Relaxed point defects in Ag2ZnSiS4 (Pc)

Each is one defect in a periodic cell, named by the atoms that it adds and removes. Nearby atoms may have rearranged, and its site needn't be the most stable one. Unless it was free, the lattice is the bulk crystal's, which may come from another functional.

One interstitial Zn atom (Ag16S32Si8Zn9, charge +1, atomic moments summing to 0.6 μB), loosely relaxed in r2SCAN:
65
Lattice="-6.3658 6.5518 7.9215 6.3658 6.5518 -7.9215 -6.4869 6.5518 -7.9199" pbc="T T T"
S -2.199 14.401 -12.023
S 0.616 12.252 -11.837
S 0.585 8.766 -10.255
Zn -0.076 11.018 -10.015
Ag -3.32 8.638 -9.917
Ag 3.06 8.613 -9.905
S -2.436 11.057 -9.889
Ag -3.381 15.15 -9.916
S -5.409 11.791 -8.102
Si -3.295 11.842 -8.117
S -5.397 18.291 -8.056
Ag -0.03 7.545 -8.031
S 1.012 11.75 -8.039
S -2.59 7.279 -7.895
S 3.848 7.327 -7.875
Ag -6.471 7.494 -7.886
S -2.6 13.852 -7.869
Zn -0.422 9.964 -7.181
S -2.657 10.665 -6.42
Zn -3.316 15.155 -6.058
Zn -3.32 8.323 -5.99
Zn 3.226 8.566 -6.024
Ag -6.503 10.977 -5.975
Ag -6.564 17.534 -5.943
S -5.623 15.124 -5.826
S -5.595 8.586 -5.727
S 0.896 8.629 -5.66
Ag -1.14 12.151 -5.397
Ag 3.112 5.581 -4.074
S -2.136 7.905 -4.073
S -8.564 14.335 -4.113
Si -6.433 14.262 -4.06
S -2.071 14.482 -4.143
Ag -3.214 5.573 -4.007
Si -6.442 7.718 -3.971
Si -0.01 7.736 -3.957
S 0.598 5.697 -3.924
S -5.771 12.226 -3.91
S 0.726 12.308 -3.827
Ag -3.358 12.45 -3.434
S -5.861 8.71 -2.166
S 0.612 8.743 -2.183
S 0.646 2.263 -2.144
Zn -0.053 4.499 -2.058
Ag -3.388 8.589 -1.99
Zn -6.453 10.98 -2.035
Zn -0.002 10.998 -2.022
S -2.383 4.456 -1.83
S -8.79 10.974 -1.835
S -2.335 10.938 -1.75
S -5.325 11.794 -0.157
Si -3.187 5.3 -0.051
Si -9.633 11.818 -0.078
Ag -0.049 7.535 -0.027
Si -3.189 11.849 -0.02
S -2.564 7.333 0.051
Ag -6.46 7.464 0.168
S -2.525 4.265 1.689
S -8.997 10.825 1.707
S -2.568 10.837 1.746
Zn -3.158 8.571 1.923
Ag -6.506 10.974 1.913
S -5.481 8.629 2.219
Ag -3.113 5.438 3.871
Si -6.28 7.804 4.01

One interstitial Si atom (Ag16S32Si9Zn8, charge +4), loosely relaxed in r2SCAN:
65
Lattice="-6.3658 6.5518 7.9215 6.3658 6.5518 -7.9215 -6.4869 6.5518 -7.9199" pbc="T T T"
Ag -0.468 11.645 -13.896
S -2.202 14.255 -12.04
S 0.695 12.229 -11.808
S 0.628 8.713 -10.192
Ag -3.342 15.463 -10.21
Ag -3.445 8.662 -10.142
Zn 0.015 10.99 -9.96
Ag 3.072 8.621 -9.735
S -2.32 10.97 -9.712
S -5.378 11.623 -8.156
Si -3.296 11.957 -8.165
S -2.615 7.522 -7.976
S 1.047 11.691 -8.032
S -2.654 14.071 -7.955
S -5.29 18.155 -8.039
Ag -6.478 7.437 -7.909
Ag -0.051 7.553 -7.913
S 3.869 7.266 -7.808
Zn -4.61 16.662 -6.322
S -2.8 11.521 -6.061
Zn 3.17 8.565 -5.99
Ag -6.501 10.942 -5.974
Zn -3.373 7.952 -5.884
Ag -0.231 11 -5.931
Si -3.09 13.638 -5.887
S -5.572 8.53 -5.751
S 0.839 8.644 -5.798
S -5.182 14.525 -5.815
S -8.451 14.337 -4.168
S -2.105 14.555 -4.242
Si 0.033 7.751 -4.052
S -2.071 8.188 -4.084
S 0.586 5.696 -3.967
Si -6.445 7.702 -3.98
Ag 3.093 5.441 -3.9
S 0.647 12.156 -3.859
Si -6.379 14.101 -3.898
S -5.712 12.094 -3.835
Ag -3.151 5.935 -3.714
Ag -3.336 12.555 -3.177
S 0.687 8.733 -2.256
S 0.534 2.135 -2.241
S -5.853 8.68 -2.19
Zn -0.063 4.444 -2.141
Zn -0.074 10.927 -2.03
Ag -3.408 8.504 -1.935
Zn -6.399 10.924 -1.946
S -2.381 4.416 -1.833
S -8.708 11.14 -1.835
S -2.361 10.879 -1.658
Ag -0.049 7.307 -0.324
S -5.35 11.783 -0.088
Si -9.478 12.019 -0.09
Si -3.181 5.245 -0.025
S -2.49 7.27 0.034
Ag -6.399 7.453 -0.003
Si -3.225 11.806 0.055
S -2.493 4.234 1.722
S -2.614 10.773 1.819
S -8.957 11.095 1.769
Zn -3.128 8.486 1.862
Ag -6.424 10.815 1.97
S -5.463 8.484 2.138
Ag -3.175 5.494 3.844
Si -6.255 7.633 3.895

One interstitial Si atom (Ag16S32Si9Zn8, charge +3, atomic moments summing to 0.6 μB), loosely relaxed in r2SCAN:
65
Lattice="-6.3658 6.5518 7.9215 6.3658 6.5518 -7.9215 -6.4869 6.5518 -7.9199" pbc="T T T"
Ag -0.536 11.726 -13.842
S -2.168 14.385 -11.989
S 0.696 12.275 -11.802
S 0.623 8.736 -10.202
Ag -3.46 8.625 -10.104
Zn -0.013 10.992 -9.985
Ag 3.108 8.56 -9.882
S -2.352 10.976 -9.907
Ag -3.316 15.307 -9.941
Si -3.209 11.742 -8.169
S -5.326 11.596 -8.143
S 1.062 11.732 -8.083
S -2.612 7.558 -7.956
S -5.315 18.231 -8.019
Ag -6.484 7.478 -7.874
Ag -0.064 7.589 -7.924
S 3.852 7.302 -7.822
S -2.651 13.834 -7.805
S -2.56 10.92 -6.293
Zn -4.666 16.807 -6.192
Zn -3.254 8.618 -5.98
Zn 3.2 8.584 -5.978
Ag -0.076 10.938 -5.971
Ag -6.534 10.978 -5.992
S 0.881 8.582 -5.766
Si -3.337 13.385 -5.752
S -5.338 14.708 -5.809
S -5.573 8.598 -5.74
S -2.115 14.536 -4.288
S -8.507 14.343 -4.173
S -2.086 8.018 -4.1
Ag 3.115 5.579 -4.019
Si 0.027 7.741 -4.016
Si -6.403 7.762 -3.961
S 0.607 5.688 -3.925
S 0.645 12.147 -3.881
Si -6.426 14.172 -3.935
Ag -3.123 5.758 -3.771
S -5.795 12.136 -3.848
Ag -3.382 12.469 -3.298
S 0.526 2.111 -2.256
S -5.817 8.733 -2.162
S 0.681 8.719 -2.214
Zn -0.035 4.417 -2.111
Ag -3.354 8.523 -1.985
Zn -0.039 10.927 -2.033
Zn -6.446 10.965 -1.933
S -2.349 4.374 -1.816
S -8.756 11.1 -1.77
S -2.349 10.916 -1.695
Ag 0.02 7.322 -0.189
Si -3.172 5.263 -0.055
S -5.355 11.814 -0.095
S -2.47 7.284 0.009
Ag -6.444 7.472 -0.003
Si -3.227 11.837 0.019
Si -9.505 12.065 -0.038
S -2.531 4.275 1.725
Zn -3.145 8.481 1.842
S -2.633 10.782 1.769
S -8.947 11.078 1.771
Ag -6.403 10.838 1.991
S -5.474 8.483 2.134
Ag -3.165 5.483 3.922
Si -6.31 7.618 3.877

S in place of one Ag atom (Ag15S33Si8Zn8, charge +1), relaxed in r2SCAN:
64
Lattice="-6.3658 6.5518 7.9215 6.3658 6.5518 -7.9215 -6.4869 6.5518 -7.9199" pbc="T T T"
S -2.128 14.491 -11.981
Ag -3.202 12.206 -11.933
S 0.642 12.288 -11.838
S 0.543 8.784 -10.121
Zn -0.038 11.056 -9.985
Ag -3.383 8.673 -9.92
Ag 3.046 8.653 -9.945
S -2.386 11.05 -9.769
S -4.039 15.323 -9.497
S -5.384 11.701 -8.128
S 1.023 11.838 -8.073
Si -3.266 11.826 -8.014
S -5.367 18.351 -7.991
S -2.551 7.393 -7.885
S 3.85 7.367 -7.904
Ag -6.47 7.552 -7.909
Ag -0.013 7.577 -7.872
S -2.715 13.931 -7.891
Ag -6.597 13.779 -7.475
S -2.601 10.899 -6.219
Zn -3.208 8.607 -6.016
Zn 3.299 8.552 -5.995
Ag -0.102 10.95 -5.995
Ag -6.567 10.996 -5.976
Zn -3.285 15.216 -5.978
Ag -6.627 17.6 -5.912
S -5.527 8.635 -5.78
S 0.946 8.615 -5.708
S -5.602 15.229 -5.709
Si 0.075 7.648 -4.052
S -2.036 7.894 -4.101
S -8.586 14.424 -4.102
S -2.154 14.395 -4.136
Ag -3.204 5.611 -3.983
Si -6.402 7.763 -4.041
Ag -3.288 12.108 -3.962
Si -6.455 14.326 -3.97
S 0.727 5.647 -3.927
S -5.806 12.288 -3.924
S 0.646 12.262 -3.925
S 0.605 2.192 -2.273
S -5.746 8.8 -2.266
Zn -0.046 4.43 -2.1
S 0.494 8.677 -2.072
Zn -6.441 11.024 -2.078
Ag -3.27 8.612 -2.003
Zn -0.094 11.428 -1.94
S -2.368 4.49 -1.829
S -2.349 11.032 -1.82
S -8.797 11.06 -1.842
S -5.329 11.806 -0.181
Si -3.207 5.336 -0.059
Ag -6.528 7.593 -0.143
Si -9.594 11.922 -0.06
Si -3.204 11.898 -0.058
S -2.551 7.371 0.06
S -2.576 4.305 1.699
S -8.973 10.895 1.711
S -2.604 10.865 1.712
Zn -3.234 8.604 1.918
Ag -6.477 10.983 1.914
S -5.573 8.574 2.086
Ag -3.162 5.541 3.899
Si -6.386 7.746 3.866

S in place of one Zn atom (Ag16S33Si8Zn7, charge +2), loosely relaxed in r2SCAN:
64
Lattice="-6.3658 6.5518 7.9215 6.3658 6.5518 -7.9215 -6.4869 6.5518 -7.9199" pbc="T T T"
S -2.317 14.415 -12.017
Ag -3.26 12.036 -11.883
S 0.526 12.324 -11.879
S 0.556 8.831 -10.146
Zn -0.069 11.098 -9.981
Ag -3.484 15.316 -9.976
Ag 3.045 8.666 -9.909
Ag -3.349 8.7 -9.849
S -2.386 11.064 -9.672
S -5.346 11.774 -8.077
S 1.055 11.831 -8.092
S -5.401 18.315 -8.063
Ag 0.072 7.577 -7.978
Si -3.221 12.023 -7.962
S 3.848 7.349 -7.891
S -2.629 14.071 -7.947
S -2.479 7.262 -7.82
Ag -6.451 7.509 -7.803
Ag -6.52 13.964 -7.762
Zn 3.181 8.602 -6.063
S -2.582 11.176 -6.13
S -2.967 8.319 -6.029
Ag -6.597 11.094 -5.987
Ag -0.129 11.124 -5.973
Zn -3.256 15.115 -5.974
Ag -6.572 17.531 -5.968
S 0.831 8.684 -5.797
S -5.798 8.733 -5.747
S -5.588 15.177 -5.729
S -2.142 7.685 -4.247
Si 0.131 7.723 -4.061
S -8.583 14.431 -4.053
S -2.112 14.435 -4.065
S 0.674 5.685 -3.963
Si -6.552 7.792 -4.006
Si -6.451 14.327 -3.973
Ag -3.354 5.415 -3.863
Ag -3.275 12.198 -3.924
S -5.806 12.293 -3.887
S 0.672 12.264 -3.872
S 0.634 2.204 -2.177
S 0.477 8.719 -2.225
S -5.857 8.769 -2.235
Zn 0.041 4.479 -2.056
Zn -0.05 11.026 -2.063
Ag -3.36 8.648 -2.036
Zn -6.422 11.024 -2.044
S -2.302 4.49 -1.79
S -2.378 11.013 -1.828
S -8.778 11.098 -1.786
Si -3.189 5.377 -0.064
S -5.332 11.779 -0.146
S -2.542 7.411 0.033
Ag -6.459 7.571 0.018
Si -9.658 11.745 0.012
Si -3.198 11.874 -0.047
S -2.578 4.324 1.709
S -2.576 10.855 1.72
S -9.005 10.84 1.801
Zn -3.196 8.601 1.939
Ag -6.503 10.937 1.918
S -5.523 8.591 2.186
Ag -3.175 5.558 3.893
Si -6.344 7.748 3.956

S in place of one Zn atom (Ag16S33Si8Zn7, charge +1, atomic moments summing to 0.7 μB), loosely relaxed in r2SCAN:
64
Lattice="-6.3658 6.5518 7.9215 6.3658 6.5518 -7.9215 -6.4869 6.5518 -7.9199" pbc="T T T"
S -2.322 14.398 -12.019
Ag -3.254 12.018 -11.858
S 0.506 12.328 -11.88
S 0.554 8.857 -10.164
Zn -0.099 11.121 -9.988
Ag -3.523 15.291 -9.997
Ag 3.039 8.655 -9.884
Ag -3.338 8.67 -9.817
S -2.403 11.052 -9.639
S -5.358 11.802 -8.088
S 1.047 11.821 -8.097
S -5.402 18.322 -8.073
Ag 0.18 7.589 -8.002
S -2.638 14.088 -7.966
S -2.392 7.183 -7.866
S 3.844 7.337 -7.877
Si -3.23 12.033 -7.924
Ag -6.453 7.537 -7.803
Ag -6.542 13.985 -7.754
S -2.781 8.348 -6.104
S -2.64 11.23 -6.085
Zn 3.181 8.613 -6.047
Ag -6.585 11.122 -5.984
Ag -0.174 11.136 -5.997
Zn -3.251 15.095 -5.982
Ag -6.568 17.531 -5.976
S 0.832 8.692 -5.784
S -5.778 8.743 -5.74
S -5.588 15.172 -5.727
S -2.127 7.647 -4.279
Si 0.107 7.716 -4.063
S -8.587 14.438 -4.054
S -2.102 14.49 -4.059
S 0.685 5.681 -3.958
Si -6.553 7.809 -4.029
Si -6.455 14.332 -3.973
Ag -3.387 5.397 -3.875
S -5.819 12.301 -3.867
S 0.664 12.266 -3.88
Ag -3.301 12.253 -3.841
S 0.646 2.204 -2.175
S 0.46 8.718 -2.229
S -5.859 8.767 -2.238
Zn 0.037 4.476 -2.055
Ag -3.355 8.632 -2.084
Zn -0.043 11.029 -2.067
Zn -6.432 11.015 -2.035
S -2.312 4.487 -1.792
S -2.372 11.001 -1.813
S -8.788 11.05 -1.798
Si -3.195 5.369 -0.064
S -5.328 11.753 -0.133
S -2.558 7.41 0.018
Ag -6.465 7.568 0.018
Si -9.658 11.737 -0.006
Si -3.197 11.86 -0.039
S -2.58 4.338 1.711
S -2.571 10.844 1.728
S -9.021 10.823 1.79
Zn -3.196 8.592 1.932
Ag -6.52 10.932 1.938
S -5.518 8.588 2.186
Ag -3.175 5.561 3.918
Si -6.345 7.752 3.96

S in place of one Si atom (Ag16S33Si7Zn8, charge +2), loosely relaxed in r2SCAN:
64
Lattice="-6.3658 6.5518 7.9215 6.3658 6.5518 -7.9215 -6.4869 6.5518 -7.9199" pbc="T T T"
S -2.193 14.401 -12.027
S 0.608 12.335 -11.848
S 0.554 8.767 -10.157
Ag -3.389 8.675 -9.966
Ag -3.363 15.18 -9.97
Ag 3.053 8.631 -9.929
Zn -0.114 10.978 -9.89
S -2.424 11.053 -9.73
S -5.397 11.789 -8.067
S 1.038 11.806 -8.083
Si -3.266 11.906 -7.963
S -5.398 18.371 -8.043
S 3.823 7.35 -7.876
S -2.596 7.39 -7.904
Ag -0.04 7.449 -7.917
S -2.62 13.944 -7.87
S -2.655 10.902 -6.167
Zn 3.133 8.647 -6.1
Zn -3.029 8.628 -6.033
Ag -6.563 10.985 -6.008
Ag -0.14 11.022 -5.965
Zn -3.268 15.161 -5.991
Ag -6.535 17.539 -5.92
S 0.823 8.617 -5.769
S -5.606 15.183 -5.773
S -5.6 8.595 -5.685
S -2.121 7.858 -4.074
S -8.57 14.395 -4.109
S -2.142 14.423 -4.109
Ag -3.227 5.545 -3.976
Ag 3.184 5.56 -3.989
S -6.419 7.77 -4.009
Si 0.025 7.76 -3.987
Si -6.447 14.312 -4.021
S 0.675 5.731 -3.893
Ag -3.232 12.137 -3.891
S -5.767 12.278 -3.945
S 0.636 12.277 -3.897
S -5.865 8.74 -2.28
S 0.606 2.243 -2.213
S 0.649 8.79 -2.223
Zn -0.035 4.496 -2.05
Ag -3.388 8.629 -2.008
Zn -0.009 11.055 -2.032
Zn -6.509 11.238 -2.05
S -2.372 4.479 -1.82
S -8.797 11.03 -1.788
S -2.347 10.987 -1.793
Si -3.191 5.354 -0.061
S -5.319 11.675 -0.136
Ag -0.011 1.02 -0.038
S -2.557 7.391 0.045
Ag -0.022 7.555 -0.017
Si -9.635 11.906 -0.027
Si -3.181 11.859 -0.041
Ag -6.485 7.462 0.212
S -2.574 4.33 1.724
S -9.019 10.884 1.747
S -2.553 10.866 1.743
Zn -3.196 8.602 1.93
Ag -6.538 11.034 2.007
S -5.523 8.66 2.202
Si -6.38 7.76 3.935
Ag -3.21 5.558 3.963

S in place of one Si atom (Ag16S33Si7Zn8, charge +1, atomic moments summing to 0.7 μB), relaxed in r2SCAN:
64
Lattice="-6.3658 6.5518 7.9215 6.3658 6.5518 -7.9215 -6.4869 6.5518 -7.9199" pbc="T T T"
S -2.573 14.565 -11.955
S 0.547 8.759 -10.16
Ag -3.368 8.707 -9.97
Zn -0.067 11.019 -9.979
Ag 3.037 8.615 -9.908
S -2.394 11.079 -9.761
Ag -3.513 15.227 -9.797
S -5.371 11.767 -8.063
S 1.048 11.776 -8.101
Ag -0.066 7.433 -7.954
Si -3.237 11.897 -7.981
S -5.398 18.358 -8.042
S -2.61 7.393 -7.907
S -2.587 13.931 -7.853
Ag -6.494 14.064 -7.906
S 3.799 7.38 -7.829
S -2.637 10.898 -6.184
Zn -3.08 8.623 -6.028
Zn 3.017 8.625 -6.018
Ag -6.598 10.972 -6.012
Ag -0.136 11.069 -5.967
Zn -3.261 15.146 -5.991
Ag -6.545 17.561 -5.891
S 0.697 8.632 -5.809
S -5.595 15.178 -5.766
S -5.508 8.592 -5.668
S -2.163 7.844 -4.08
S -8.566 14.389 -4.114
S -2.128 14.452 -4.096
Ag -3.057 5.457 -3.982
Ag 3.196 5.652 -4.023
S -6.351 7.705 -4.009
Si -0.027 7.759 -4.006
Si -6.44 14.296 -4.02
S -5.568 5.713 -3.916
S 0.643 5.734 -3.903
Ag -3.237 12.167 -3.948
S -5.772 12.258 -3.947
S 0.648 12.287 -3.896
S -5.794 8.712 -2.265
S 0.617 2.225 -2.195
S 0.535 8.796 -2.22
Zn 0.002 4.488 -2.05
Zn -6.487 11.115 -2.079
Ag -3.316 8.697 -1.996
Zn -0.018 11.082 -2.032
S -2.329 4.449 -1.781
S -8.797 11.034 -1.802
S -2.349 11.056 -1.803
S -5.319 11.688 -0.167
Si -3.184 5.354 -0.055
Ag -0.033 1 0.034
S -2.544 7.39 0.036
Si -9.631 11.911 -0.046
Si -3.184 11.89 -0.034
Ag -6.44 7.456 0.156
S -2.6 4.314 1.713
S -8.99 10.856 1.699
S -2.553 10.872 1.74
Zn -3.176 8.604 1.917
Ag -6.506 11.027 1.972
S -5.51 8.649 2.196
Ag -3.192 5.541 3.944
Si -6.364 7.769 3.941

Ag in place of one S atom (Ag17S31Si8Zn8, charge +1), relaxed in r2SCAN:
64
Lattice="-6.3658 6.5518 7.9215 6.3658 6.5518 -7.9215 -6.4869 6.5518 -7.9199" pbc="T T T"
S -2.124 14.437 -12.021
Ag -3.26 12.177 -11.868
S 0.585 12.277 -11.777
S 0.506 8.716 -10.122
Ag 3.009 8.708 -9.964
Zn -0.099 10.993 -9.983
Ag -3.361 15.109 -9.965
Ag -3.418 8.659 -9.895
S -2.431 11.026 -9.727
S 1.047 11.768 -8.109
S -5.39 11.858 -8.068
S -5.43 18.358 -8.099
Si -3.255 11.896 -7.974
Ag -0.041 7.207 -7.904
S 3.702 7.333 -7.914
S -2.577 7.363 -7.879
S -2.59 13.937 -7.868
S -2.615 10.865 -6.211
Zn -3.273 8.615 -6.028
Zn 3.18 8.552 -5.98
Ag -6.544 10.888 -6.04
Ag -0.104 10.929 -6.012
Zn -3.29 15.177 -6.016
Ag -6.575 17.692 -5.934
S 0.833 8.53 -5.841
S -5.628 15.269 -5.785
S -5.568 8.568 -5.72
S -2.122 7.804 -4.162
Ag -3.261 12.116 -4.064
S -8.589 14.43 -4.077
Si -6.454 14.375 -4.053
S -2.169 14.432 -4.111
Si 0.01 7.721 -4.046
S -5.798 12.333 -4.018
S 0.631 12.296 -3.975
Ag -3.285 5.527 -3.946
S 0.687 5.698 -3.894
Si -6.328 7.828 -3.825
S 0.636 8.796 -2.297
S 0.572 2.188 -2.162
Zn 0.028 11.066 -2.117
Zn -6.698 11.704 -2.063
Zn 0.005 4.468 -2.024
Ag -2.787 8.602 -1.888
Ag -5.624 9.144 -1.87
S -2.329 11.059 -1.901
S -2.332 4.494 -1.8
S -8.848 11.03 -1.826
S -5.301 11.348 -0.259
Si -3.166 11.825 -0.1
Si -9.676 11.909 -0.053
Si -3.191 5.301 -0.036
Ag -0.018 7.629 -0.046
Ag -0.102 1 0.094
S -2.565 7.339 0.166
Ag -6.498 7.317 0.414
S -2.569 4.266 1.724
S -9.041 10.883 1.707
S -2.577 10.867 1.697
Zn -3.238 8.632 1.985
Ag -6.581 11.158 1.966
S -5.56 8.729 2.238
Ag -3.203 5.555 3.872
Si -6.405 7.775 3.952

Ag in place of one S atom (Ag17S31Si8Zn8, charge +3), relaxed in r2SCAN:
64
Lattice="-6.3658 6.5518 7.9215 6.3658 6.5518 -7.9215 -6.4869 6.5518 -7.9199" pbc="T T T"
S -2.298 14.376 -11.962
S 0.505 12.292 -11.912
Ag -3.441 9.095 -10.488
S 0.485 8.848 -10.235
Zn -0.071 11.105 -10.001
Ag -3.269 15.511 -9.906
Ag 2.918 8.525 -9.743
S -2.378 11.125 -9.717
Ag 0.482 7.713 -8.059
S 1.051 11.786 -8.099
S -5.337 18.332 -8.106
Ag -6.398 7.63 -7.985
S -5.409 11.75 -8.035
Si -3.307 11.959 -8.013
S -2.666 13.988 -7.928
S 3.927 7.292 -7.817
S -2.525 11.094 -6.203
Zn 3.196 8.569 -6.001
Ag -0.024 11.036 -5.984
Ag -6.543 17.484 -6.037
Ag -6.587 11.091 -5.905
Zn -3.304 14.924 -5.907
S 0.855 8.648 -5.764
S -5.59 15.141 -5.792
S -5.672 8.644 -5.749
Ag -2.162 6.004 -5.614
Zn -3.527 9.252 -5.481
S -2.133 7.931 -4.18
S -8.583 14.296 -4.181
Ag 3.146 5.439 -4.048
Si -6.531 7.765 -3.981
Si 0.062 7.836 -3.982
Si -6.457 14.294 -4.045
S -2.148 14.557 -3.991
Ag -3.197 12.247 -3.94
S -5.712 12.298 -3.9
S 0.535 12.273 -3.87
S 0.597 5.783 -3.817
Ag -3.572 5.97 -3.165
S 0.655 2.241 -2.24
S -5.858 8.749 -2.211
S 0.641 8.832 -2.204
Zn -6.331 11.022 -2.075
S -8.693 11.347 -2.119
Zn -0.053 4.475 -1.988
Zn -0.116 11.054 -2.03
Ag -3.371 8.639 -1.935
S -2.361 4.362 -1.765
S -2.418 10.996 -1.834
Si -9.791 11.018 -0.41
S -5.334 11.812 -0.134
Si -3.186 5.288 -0.04
S -2.503 7.313 0.01
Ag -6.503 7.486 0.018
Ag 0.007 7.509 -0.017
Si -3.187 11.844 -0.037
S -8.704 10.468 1.26
S -2.544 4.254 1.703
S -2.556 10.79 1.707
Zn -3.191 8.529 1.853
S -5.53 8.524 2.137
Ag -6.078 10.95 2.108
Ag -3.406 5.544 3.655
Si -6.398 7.763 3.928

Ag in place of one S atom (Ag17S31Si8Zn8, charge -1), loosely relaxed in r2SCAN:
64
Lattice="-6.3658 6.5518 7.9215 6.3658 6.5518 -7.9215 -6.4869 6.5518 -7.9199" pbc="T T T"
S 0.651 12.308 -11.763
S 0.585 8.813 -10.202
Ag -3.4 8.791 -9.969
Zn -0.114 11.077 -9.984
Ag -3.604 14.935 -10.016
Ag 3.105 8.652 -9.927
S -2.473 11.169 -9.861
Ag -0.099 7.499 -8.159
S 1.025 11.796 -8.074
S -5.382 18.281 -8.086
S -2.605 7.305 -8.014
S -5.389 11.749 -8.008
Si -3.253 11.899 -8.014
S -2.607 13.946 -7.906
Ag -6.421 14.073 -7.895
S 3.747 7.418 -7.81
Ag -6.584 7.427 -7.592
S -2.566 10.875 -6.274
Zn -3.101 8.563 -6.104
Zn -3.249 15.149 -6.019
S 0.392 8.622 -5.871
Ag -6.709 10.754 -5.905
Ag -0.095 11.179 -5.906
Ag -6.566 17.668 -5.9
Zn 2.624 8.223 -5.84
S -5.346 8.594 -5.718
S -5.595 15.201 -5.75
Ag -8.415 8.568 -4.272
Ag 3.094 6.24 -4.082
S -2.304 7.774 -4.073
Ag -3.281 12.071 -4.058
S -8.569 14.349 -4.067
S -2.127 14.387 -4.123
Ag -3.236 5.39 -3.98
Si -0.198 7.716 -4.036
Ag -9.516 11.927 -4.009
Si -6.434 14.287 -4.012
S 0.559 5.716 -3.895
S -5.812 12.237 -3.926
Si -6.218 7.883 -3.827
S 0.438 8.778 -2.278
S 0.568 2.202 -2.153
Zn -0.015 11.085 -2.081
Zn -0.008 4.483 -2.003
S -5.424 8.815 -2.04
Zn -6.376 10.938 -2.026
S -2.339 4.489 -1.756
Ag -2.95 8.679 -1.791
S -8.751 10.836 -1.814
S -2.334 11.144 -1.824
Si -9.612 11.824 -0.117
S -5.312 11.807 -0.135
Si -3.207 5.292 0.015
Ag -6.423 7.591 -0.022
Si -3.18 11.927 -0.033
S -2.469 7.292 0.229
S -2.719 4.105 1.716
S -8.978 10.848 1.68
S -2.587 10.941 1.782
Ag -6.482 10.983 1.948
Zn -3.168 8.664 1.983
S -5.514 8.619 2.188
Si -6.352 7.781 3.957
S -5.62 5.773 4.051

Ag in place of one S atom (Ag17S31Si8Zn8, charge -3), relaxed in r2SCAN:
64
Lattice="-6.3658 6.5518 7.9215 6.3658 6.5518 -7.9215 -6.4869 6.5518 -7.9199" pbc="T T T"
S -2.289 14.357 -11.961
S 0.573 12.369 -11.831
S 0.852 8.955 -10.445
Zn -0.063 11.092 -10.014
Ag -3.547 15.268 -10.014
S -2.38 11.121 -9.763
Ag 3.293 8.583 -9.722
Ag -2.505 8.487 -9.206
Ag -5.025 7.489 -8.278
Ag -0.033 7.827 -8.272
S -5.36 11.739 -8.117
S 1.01 11.73 -8.065
Si -3.223 12.008 -8.025
S -5.456 18.127 -8.026
S -2.687 14.038 -7.927
S 4.07 7.232 -7.783
Zn -3.678 9.199 -6.998
Ag -2.163 7.163 -6.835
S -2.608 11.119 -6.196
Zn 3.282 8.567 -6.032
Ag -6.622 11.04 -5.977
Ag -0.089 10.909 -5.883
Zn -3.379 14.82 -5.857
S -5.723 15.013 -5.854
Ag -6.591 17.532 -5.881
S 0.969 8.592 -5.741
S -5.761 8.686 -5.693
S -2.097 7.97 -4.37
Ag -3.245 5.693 -4.06
Si -0.018 7.728 -4.075
Ag 3.135 5.478 -4.03
S 0.605 5.683 -3.967
Si -6.516 7.849 -3.956
S -2.18 14.13 -3.997
Si -6.498 14.336 -4.006
S -8.617 14.657 -3.974
Ag -3.515 11.931 -3.873
S -5.998 12.266 -3.815
S 0.725 12.25 -3.842
Ag -9.772 12.716 -2.944
S 0.684 2.26 -2.418
Ag -3.317 8.456 -2.203
S 0.486 8.701 -2.241
S -5.834 8.808 -2.151
Zn -0.016 4.447 -2.108
Zn -0.097 10.984 -2.018
Zn -6.548 11.068 -1.857
S -2.363 4.51 -1.837
S -2.427 10.921 -1.79
S -8.826 10.907 -1.539
Ag -0.105 7.401 -0.074
Ag -6.502 7.483 -0.065
S -5.322 11.951 -0.096
Si -3.219 5.297 -0.048
S -2.631 7.357 0.038
Si -3.197 11.861 -0.028
Si -9.619 11.744 0.357
S -2.63 4.338 1.729
S -2.61 10.774 1.726
Zn -3.304 8.53 1.94
Ag -6.683 11.049 1.865
S -9.119 10.433 2.034
S -5.641 8.54 2.078
Si -6.419 7.695 3.886

Ag in place of one S atom (Ag17S31Si8Zn8, charge +2, atomic moments summing to 0.6 μB), loosely relaxed in r2SCAN:
64
Lattice="-6.3658 6.5518 7.9215 6.3658 6.5518 -7.9215 -6.4869 6.5518 -7.9199" pbc="T T T"
S 0.469 12.335 -11.89
S -2.326 14.44 -11.949
Ag -3.421 9.005 -10.519
S 0.529 8.872 -10.294
Zn -0.073 11.108 -9.991
Ag 2.955 8.514 -9.785
Ag -3.451 15.31 -9.845
S -2.378 11.046 -9.703
S -5.289 18.3 -8.161
Ag 0.481 7.681 -8.148
S -5.391 11.734 -8.061
S 1.05 11.77 -8.074
Ag -6.324 7.527 -7.993
Si -3.28 11.894 -7.987
S -2.594 13.892 -7.899
S 3.963 7.331 -7.823
S -2.544 11.017 -6.17
Ag -6.482 17.513 -6.104
Zn 3.169 8.578 -6.012
Ag -0.047 11.019 -5.948
Ag -6.624 11.114 -5.932
Zn -3.256 14.919 -5.922
S 0.811 8.604 -5.819
S -5.729 8.662 -5.755
S -5.545 15.156 -5.849
Ag -2.393 5.956 -5.62
Zn -3.567 9.178 -5.488
S -8.523 14.332 -4.281
S -2.187 7.861 -4.195
Si -6.41 14.312 -4.11
Ag 3.154 5.492 -3.979
Si -6.562 7.815 -3.96
Si 0.014 7.768 -4.048
S -2.097 14.505 -4.005
S 0.588 5.719 -3.917
Ag -9.69 11.999 -3.932
Ag -3.183 12.224 -3.886
S -5.69 12.31 -3.932
S 0.64 12.253 -3.882
Ag -3.61 5.909 -3.084
S 0.529 8.783 -2.274
S 0.674 2.22 -2.242
S -5.941 8.862 -2.207
Zn -6.483 11.152 -2.076
Zn -0.013 4.463 -2.041
Ag -3.449 8.662 -1.96
Zn -0.085 11.067 -2.019
S -2.383 10.986 -1.807
S -2.327 4.349 -1.688
S -8.528 12.15 -1.697
Si -9.739 10.855 -0.601
S -5.273 11.8 -0.147
Si -3.185 5.303 0.016
S -2.52 7.339 -0.018
Ag -6.431 7.509 0.012
Ag 0.007 7.494 -0.036
Si -3.152 11.877 -0.024
S -8.792 10.425 1.261
S -2.513 10.859 1.739
S -2.602 4.296 1.797
Zn -3.16 8.614 1.815
Ag -6.336 10.94 1.964
S -5.492 8.553 2.14
Si -6.34 7.731 3.914
